Relaxed surfaces of SiTe5La6 (P-3m1)

Miller indices refer to the conventional cell with roughly a = 4.5 Å, c = 22.5 Å. A slab's termination, or an adsorbate's site, needn't be the most stable one. Unless it was free, the lattice is the bulk crystal's, which may come from another functional.

A (01-14) slab (18 La, 3 Si and 15 Te atoms), relaxed in r2SCAN+D4:
36
Lattice="4.5318 0 0 0 27.4986 0 0 0 22.3858" pbc="T T F"
Te 2.266 2.406 7.705
Te 2.266 7.01 7.743
Te 2.266 11.609 7.791
Te 2.266 25.323 7.812
Te 2.266 16.224 7.885
La 0 0.126 8.088
La 0 4.697 8.113
La 0 9.304 8.148
La 0 18.736 8.074
Si 2.266 20.726 8.136
La 0 13.916 8.183
La 0 22.826 8.21
La 2.266 2.413 11.099
Te 0 0.063 11.175
Te 0 4.683 11.165
La 2.266 6.972 11.169
Te 0 9.268 11.193
La 2.266 11.565 11.217
Te 0 13.853 11.221
Te 0 18.473 11.211
La 2.266 20.941 11.163
Si 0 23.018 11.193
La 2.266 25.094 11.223
La 2.266 16.124 11.287
La 0 4.62 14.203
La 0 9.232 14.238
La 0 23.209 14.176
La 0 13.839 14.272
La 0 18.411 14.298
Si 2.266 25.309 14.25
La 0 27.3 14.311
Te 2.266 2.313 14.501
Te 2.266 6.927 14.594
Te 2.266 11.527 14.643
Te 2.266 20.712 14.574
Te 2.266 16.131 14.681

A (01-14) slab with H added as an adsorbate (1 H, 36 La, 6 Si and 30 Te atoms), relaxed in r2SCAN+D4 with the first 46 atoms held:
73
Lattice="9.0636 0 0 0 27.4986 0 0 0 22.3858" pbc="T T F"
Te 2.266 2.406 6.455
Te 6.798 2.406 6.455
Te 2.266 7.01 6.493
Te 6.798 7.01 6.493
Te 2.266 11.609 6.541
Te 6.798 11.609 6.541
Te 2.266 16.224 6.635
Te 6.798 16.224 6.635
Te 2.266 25.323 6.562
Te 6.798 25.323 6.562
La 0 0.126 6.838
La 4.532 0.126 6.838
La 0 18.736 6.824
La 4.532 18.736 6.824
La 0 4.697 6.863
La 4.532 4.697 6.863
La 0 9.304 6.898
La 4.532 9.304 6.898
La 0 13.916 6.933
La 4.532 13.916 6.933
Si 2.266 20.726 6.886
Si 6.798 20.726 6.886
La 0 22.826 6.96
La 4.532 22.826 6.96
La 2.266 2.413 9.849
La 6.798 2.413 9.849
Te 0 0.063 9.925
Te 4.532 0.063 9.925
Te 0 4.683 9.915
Te 4.532 4.683 9.915
La 2.266 6.972 9.919
La 6.798 6.972 9.919
Te 0 9.268 9.943
Te 4.532 9.268 9.943
La 2.266 20.941 9.913
La 6.798 20.941 9.913
Si 0 23.018 9.943
Si 4.532 23.018 9.943
La 2.266 11.565 9.967
La 6.798 11.565 9.967
Te 0 13.853 9.971
Te 4.532 13.853 9.971
La 2.266 16.124 10.037
La 6.798 16.124 10.037
Te 0 18.473 9.961
Te 4.532 18.473 9.961
La 6.81 25.101 9.935
La 2.27 25.105 9.971
La 0.006 23.207 12.905
La 4.486 23.167 12.915
La 4.524 4.626 12.955
La 9.044 4.632 12.957
La 4.522 9.237 12.994
La 9.056 9.234 12.994
La 4.522 13.845 13.025
La 9.057 13.846 13.026
La 4.525 18.405 13.046
La 9.051 18.402 13.047
Si 2.259 25.315 13.015
Si 6.74 25.309 13.018
La 0.013 27.318 13.045
La 4.47 27.371 13.042
Te 2.237 2.325 13.256
Te 6.788 2.312 13.254
Te 2.258 6.93 13.342
Te 6.785 6.934 13.341
Te 2.245 20.709 13.321
Te 6.787 20.716 13.32
Te 2.257 11.53 13.388
Te 6.791 11.53 13.389
Te 2.257 16.132 13.434
Te 6.788 16.13 13.433
H 8.075 25.255 13.899

A (01-14) slab with H added as an adsorbate (1 H, 36 La, 6 Si and 30 Te atoms), relaxed in r2SCAN+D4 with the first 46 atoms held:
73
Lattice="9.0636 0 0 0 27.4986 0 0 0 22.3858" pbc="T T F"
Te 2.266 2.406 6.455
Te 6.798 2.406 6.455
Te 2.266 7.01 6.493
Te 6.798 7.01 6.493
Te 2.266 11.609 6.541
Te 6.798 11.609 6.541
Te 2.266 16.224 6.635
Te 6.798 16.224 6.635
Te 2.266 25.323 6.562
Te 6.798 25.323 6.562
La 0 0.126 6.838
La 4.532 0.126 6.838
La 0 18.736 6.824
La 4.532 18.736 6.824
La 0 4.697 6.863
La 4.532 4.697 6.863
La 0 9.304 6.898
La 4.532 9.304 6.898
La 0 13.916 6.933
La 4.532 13.916 6.933
Si 2.266 20.726 6.886
Si 6.798 20.726 6.886
La 0 22.826 6.96
La 4.532 22.826 6.96
La 2.266 2.413 9.849
La 6.798 2.413 9.849
Te 0 0.063 9.925
Te 4.532 0.063 9.925
Te 0 4.683 9.915
Te 4.532 4.683 9.915
La 2.266 6.972 9.919
La 6.798 6.972 9.919
Te 0 9.268 9.943
Te 4.532 9.268 9.943
La 2.266 20.941 9.913
La 6.798 20.941 9.913
Si 0 23.018 9.943
Si 4.532 23.018 9.943
La 2.266 11.565 9.967
La 6.798 11.565 9.967
Te 0 13.853 9.971
Te 4.532 13.853 9.971
La 2.266 16.124 10.037
La 6.798 16.124 10.037
Te 0 18.473 9.961
Te 4.532 18.473 9.961
La 2.266 25.1 9.972
La 6.798 25.101 9.97
La 4.54 23.239 12.927
La 9.055 23.239 12.927
La 4.54 4.572 12.955
La 9.055 4.572 12.955
La 0.071 9.132 12.98
La 4.461 9.132 12.98
La 0.058 18.507 13.043
La 4.474 18.507 13.043
Si 2.266 25.319 12.996
Si 6.798 25.323 12.993
La 4.824 13.833 13.13
La 8.771 13.833 13.13
La 0.003 27.311 13.06
La 4.528 27.311 13.06
Te 2.266 2.285 13.256
Te 6.798 2.281 13.26
Te 6.798 6.884 13.333
Te 6.798 11.246 13.25
Te 6.798 16.417 13.303
Te 6.798 20.755 13.314
Te 2.266 6.828 13.369
Te 2.266 11.579 13.357
Te 2.266 16.081 13.401
Te 2.266 20.803 13.361
H 6.798 13.837 14.218

A (01-14) slab with H added as an adsorbate (1 H, 36 La, 6 Si and 30 Te atoms), relaxed in r2SCAN+D4 with the first 46 atoms held:
73
Lattice="9.0636 0 0 0 27.4986 0 0 0 22.3858" pbc="T T F"
Te 2.266 2.406 6.455
Te 6.798 2.406 6.455
Te 2.266 7.01 6.493
Te 6.798 7.01 6.493
Te 2.266 11.609 6.541
Te 6.798 11.609 6.541
Te 2.266 16.224 6.635
Te 6.798 16.224 6.635
Te 2.266 25.323 6.562
Te 6.798 25.323 6.562
La 0 0.126 6.838
La 4.532 0.126 6.838
La 0 18.736 6.824
La 4.532 18.736 6.824
La 0 4.697 6.863
La 4.532 4.697 6.863
La 0 9.304 6.898
La 4.532 9.304 6.898
La 0 13.916 6.933
La 4.532 13.916 6.933
Si 2.266 20.726 6.886
Si 6.798 20.726 6.886
La 0 22.826 6.96
La 4.532 22.826 6.96
La 2.266 2.413 9.849
La 6.798 2.413 9.849
Te 0 0.063 9.925
Te 4.532 0.063 9.925
Te 0 4.683 9.915
Te 4.532 4.683 9.915
La 2.266 6.972 9.919
La 6.798 6.972 9.919
Te 0 9.268 9.943
Te 4.532 9.268 9.943
La 2.266 20.941 9.913
La 6.798 20.941 9.913
Si 0 23.018 9.943
Si 4.532 23.018 9.943
La 2.266 11.565 9.967
La 6.798 11.565 9.967
Te 0 13.853 9.971
Te 4.532 13.853 9.971
La 2.266 16.124 10.037
La 6.798 16.124 10.037
Te 0 18.473 9.961
Te 4.532 18.473 9.961
La 2.265 25.103 9.974
La 6.798 25.103 9.974
La 0 23.229 12.938
La 4.532 23.237 12.93
La 0 4.622 12.957
La 4.532 4.625 12.958
La 0 9.222 12.998
La 4.532 9.232 12.997
La 0 13.833 13.033
La 4.532 13.802 13.023
Si 2.262 25.331 12.994
Si 6.802 25.331 12.994
La 4.532 18.431 13.072
La 0 27.323 13.063
La 4.532 27.321 13.063
Te 2.267 2.319 13.251
Te 6.796 2.319 13.251
Te 2.267 6.925 13.339
Te 6.796 6.925 13.339
Te 2.303 20.763 13.293
Te 6.761 20.763 13.293
Te 2.258 11.513 13.386
Te 6.805 11.513 13.386
Te 2.291 16.113 13.376
Te 6.772 16.113 13.376
La 0 18.456 13.37
H 0 18.184 15.462
